Relaxed structures: Pm-3m Ca3SnO(110) on Pm-3m CsCl(110)

3 cells of Ca3SnO(110) on 4 of CsCl(110), with [1-11] along [001]; the film is strained by −1.7% and −1.7% in the plane and +0.9% along its normal. The learned potential PET-MAD placed the film on the substrate, for up to three pairs of terminations. DFT then relaxed up to 6 Å on each side of the interface, with the rest of the substrate held and the rest of the film rigid, and the same atoms of each slab alone.

The interface (63 Ca, 28 Cl, 28 Cs, 21 O and 21 Sn atoms), relaxed in r2SCAN+rVV10:
161
Lattice="8.185 0 0 0 11.5753 0 0 0 57.6" pbc="T T F"
Cs 0.004 0 7.12
Cs 4.096 0 7.12
Cl 2.047 2.89 7.141
Cl 6.139 2.89 7.141
Cs 0.004 5.787 7.12
Cs 4.096 5.787 7.12
Cl 2.047 8.677 7.141
Cl 6.139 8.677 7.141
Cl 2.044 0.001 9.987
Cl 6.136 0.001 9.987
Cs 0.008 2.9 10.008
Cs 4.1 2.9 10.008
Cl 2.044 5.788 9.987
Cl 6.136 5.788 9.987
Cs 0.008 8.688 10.008
Cs 4.1 8.688 10.008
Cs 0 0 12.919
Cs 4.092 0 12.919
Cl 2.046 2.894 12.919
Cl 6.139 2.894 12.919
Cs 0 5.788 12.919
Cs 4.092 5.788 12.919
Cl 2.046 8.681 12.919
Cl 6.139 8.681 12.919
Cl 2.046 0 15.813
Cl 6.139 0 15.813
Cs 0 2.894 15.813
Cs 4.092 2.894 15.813
Cl 2.046 5.788 15.813
Cl 6.139 5.788 15.813
Cs 0 8.681 15.813
Cs 4.092 8.681 15.813
Cs 0 0 18.707
Cs 4.092 0 18.707
Cl 2.046 2.894 18.707
Cl 6.139 2.894 18.707
Cs 0 5.788 18.707
Cs 4.092 5.788 18.707
Cl 2.046 8.681 18.707
Cl 6.139 8.681 18.707
Cs 8.168 2.855 21.525
Cl 2.076 5.736 21.53
Cl 6.175 5.844 21.525
Cs 4.026 8.53 21.527
Cs 8.14 8.744 21.565
Cl 6.151 11.544 21.736
Cl 2.062 11.573 21.652
Cs 4.086 2.929 21.846
Cs 0.159 5.713 24.244
Cl 1.757 8.711 24.366
Cl 6.138 3.365 24.518
Cs 4.256 10.853 24.523
Cs 7.956 0.466 24.889
Cl 2.52 2.406 25.025
Cl 6.436 8.33 25.338
Cs 3.652 6.197 25.624
Ca 0.658 8.545 27.039
Ca 6.343 4.26 27.182
Ca 3.339 0.908 27.269
Ca 5.938 7.68 28.322
O 4.784 5.536 28.421
Sn 0.54 5.732 28.459
Sn 3.184 9.605 28.491
Ca 3.161 3.812 28.638
O 7.462 9.456 28.608
Sn 5.921 1.738 28.666
O 1.973 1.763 28.736
Ca 0.444 11.493 28.762
Ca 3.225 6.733 30.047
Ca 0.452 2.844 30.121
Ca 5.882 10.463 30.099
Ca 5.939 4.791 30.326
Ca 0.448 8.549 30.33
Ca 3.197 0.891 30.444
Sn 5.937 7.612 31.93
Ca 5.999 1.795 31.961
Sn 3.237 3.782 31.966
O 7.337 3.761 31.964
Ca 0.553 5.66 31.951
O 1.885 7.597 31.955
Ca 3.237 9.519 31.974
O 4.6 11.445 32.006
Sn 0.489 11.46 32.009
Ca 3.24 0.851 33.666
Ca 0.512 2.781 33.666
Ca 5.969 4.71 33.666
Ca 3.24 6.639 33.666
Ca 0.512 8.568 33.666
Ca 5.969 10.498 33.666
O 1.876 1.816 35.382
Sn 5.969 1.816 35.382
Ca 3.24 3.745 35.382
Sn 0.512 5.674 35.382
O 4.604 5.674 35.382
Ca 5.969 7.604 35.382
Sn 3.24 9.533 35.382
O 7.333 9.533 35.382
Ca 0.512 11.462 35.382
Ca 3.24 0.851 37.098
Ca 0.512 2.781 37.098
Ca 5.969 4.71 37.098
Ca 3.24 6.639 37.098
Ca 0.512 8.568 37.098
Ca 5.969 10.498 37.098
Ca 5.969 1.816 38.815
Sn 3.24 3.745 38.815
O 7.333 3.745 38.815
Ca 0.512 5.674 38.815
O 1.876 7.604 38.815
Sn 5.969 7.604 38.815
Ca 3.24 9.533 38.815
Sn 0.512 11.462 38.815
O 4.604 11.462 38.815
Ca 3.24 0.851 40.531
Ca 0.512 2.781 40.531
Ca 5.969 4.71 40.531
Ca 3.24 6.639 40.531
Ca 0.512 8.568 40.531
Ca 5.969 10.498 40.531
O 1.876 1.816 42.247
Sn 5.969 1.816 42.247
Ca 3.24 3.745 42.247
Sn 0.512 5.674 42.247
O 4.604 5.674 42.247
Ca 5.969 7.604 42.247
Sn 3.24 9.533 42.247
O 7.333 9.533 42.247
Ca 0.512 11.462 42.247
Ca 3.24 0.851 43.964
Ca 0.512 2.781 43.964
Ca 5.969 4.71 43.964
Ca 3.24 6.639 43.964
Ca 0.512 8.568 43.964
Ca 5.969 10.498 43.964
O 7.334 3.745 45.639
Sn 3.214 3.762 45.648
O 1.877 7.604 45.639
Sn 5.942 7.62 45.648
Sn 0.485 11.479 45.648
O 4.605 11.462 45.639
Ca 5.995 1.799 45.669
Ca 0.538 5.657 45.669
Ca 3.266 9.516 45.669
Ca 3.182 0.894 47.257
Ca 5.91 4.752 47.257
Ca 0.453 8.611 47.257
Ca 0.467 2.814 47.554
Ca 3.195 6.672 47.554
Ca 5.923 10.531 47.554
Sn 5.931 1.843 49.026
Sn 0.474 5.702 49.026
Sn 3.202 9.56 49.026
O 2.034 1.702 49.099
O 4.762 5.56 49.099
O 7.49 9.419 49.099
Ca 3.154 3.806 49.18
Ca 5.882 7.664 49.18
Ca 0.426 11.523 49.18
Ca 3.533 0.641 50.464
Ca 6.261 4.5 50.464
Ca 0.804 8.358 50.464

The strained slab of Pm-3m Ca3SnO(110) alone (63 Ca, 21 O and 21 Sn atoms), relaxed in r2SCAN+rVV10:
105
Lattice="8.185 0 0 0 11.5753 0 0 0 38.4" pbc="T T F"
Ca 3.555 0.597 7.572
Ca 6.284 4.455 7.571
Ca 0.827 8.313 7.571
O 2.06 1.653 8.934
Ca 3.171 3.763 8.868
O 4.789 5.511 8.934
Ca 5.899 7.621 8.868
O 7.517 9.37 8.934
Ca 0.442 11.479 8.868
Sn 5.944 1.801 9.008
Sn 0.488 5.66 9.008
Sn 3.216 9.518 9.008
Ca 0.49 2.764 10.477
Ca 3.218 6.622 10.479
Ca 5.947 10.48 10.478
Ca 3.196 0.851 10.758
Ca 5.924 4.71 10.758
Ca 0.467 8.567 10.758
Sn 3.223 3.726 12.341
Sn 5.951 7.584 12.341
Sn 0.494 11.442 12.34
Ca 5.998 1.763 12.356
O 7.346 3.704 12.367
Ca 0.542 5.621 12.356
O 1.89 7.562 12.367
Ca 3.27 9.48 12.356
O 4.618 11.421 12.367
Ca 3.251 0.812 14.051
Ca 0.523 2.741 14.051
Ca 5.979 4.67 14.051
Ca 3.251 6.6 14.051
Ca 0.523 8.529 14.051
Ca 5.979 10.458 14.051
O 1.887 1.777 15.767
Sn 5.979 1.777 15.767
Ca 3.251 3.706 15.767
Sn 0.523 5.635 15.767
O 4.615 5.635 15.767
Ca 5.979 7.564 15.767
Sn 3.251 9.494 15.767
O 7.343 9.494 15.767
Ca 0.523 11.423 15.767
Ca 3.251 0.812 17.484
Ca 0.523 2.741 17.484
Ca 5.979 4.67 17.484
Ca 3.251 6.6 17.484
Ca 0.523 8.529 17.484
Ca 5.979 10.458 17.484
Ca 5.979 1.777 19.2
Sn 3.251 3.706 19.2
O 7.343 3.706 19.2
Ca 0.523 5.635 19.2
O 1.887 7.564 19.2
Sn 5.979 7.564 19.2
Ca 3.251 9.494 19.2
Sn 0.523 11.423 19.2
O 4.615 11.423 19.2
Ca 3.251 0.812 20.916
Ca 0.523 2.741 20.916
Ca 5.979 4.67 20.916
Ca 3.251 6.6 20.916
Ca 0.523 8.529 20.916
Ca 5.979 10.458 20.916
O 1.887 1.777 22.633
Sn 5.979 1.777 22.633
Ca 3.251 3.706 22.633
Sn 0.523 5.635 22.633
O 4.615 5.635 22.633
Ca 5.979 7.564 22.633
Sn 3.251 9.494 22.633
O 7.343 9.494 22.633
Ca 0.523 11.423 22.633
Ca 3.251 0.812 24.349
Ca 0.523 2.741 24.349
Ca 5.979 4.67 24.349
Ca 3.251 6.6 24.349
Ca 0.523 8.529 24.349
Ca 5.979 10.458 24.349
Sn 3.224 3.723 26.033
O 7.344 3.706 26.024
O 1.888 7.565 26.024
Sn 5.953 7.581 26.033
Sn 0.496 11.439 26.033
O 4.616 11.423 26.024
Ca 6.005 1.76 26.054
Ca 0.549 5.618 26.054
Ca 3.277 9.476 26.054
Ca 3.192 0.855 27.642
Ca 5.921 4.713 27.642
Ca 0.464 8.571 27.642
Ca 0.478 2.775 27.939
Ca 3.206 6.633 27.939
Ca 5.934 10.492 27.939
Sn 5.941 1.804 29.411
Sn 0.485 5.662 29.411
Sn 3.213 9.521 29.411
O 2.044 1.663 29.484
O 4.773 5.521 29.484
O 7.501 9.379 29.484
Ca 3.165 3.766 29.565
Ca 5.893 7.625 29.565
Ca 0.436 11.483 29.565
Ca 3.543 0.602 30.85
Ca 6.272 4.46 30.85
Ca 0.815 8.319 30.85
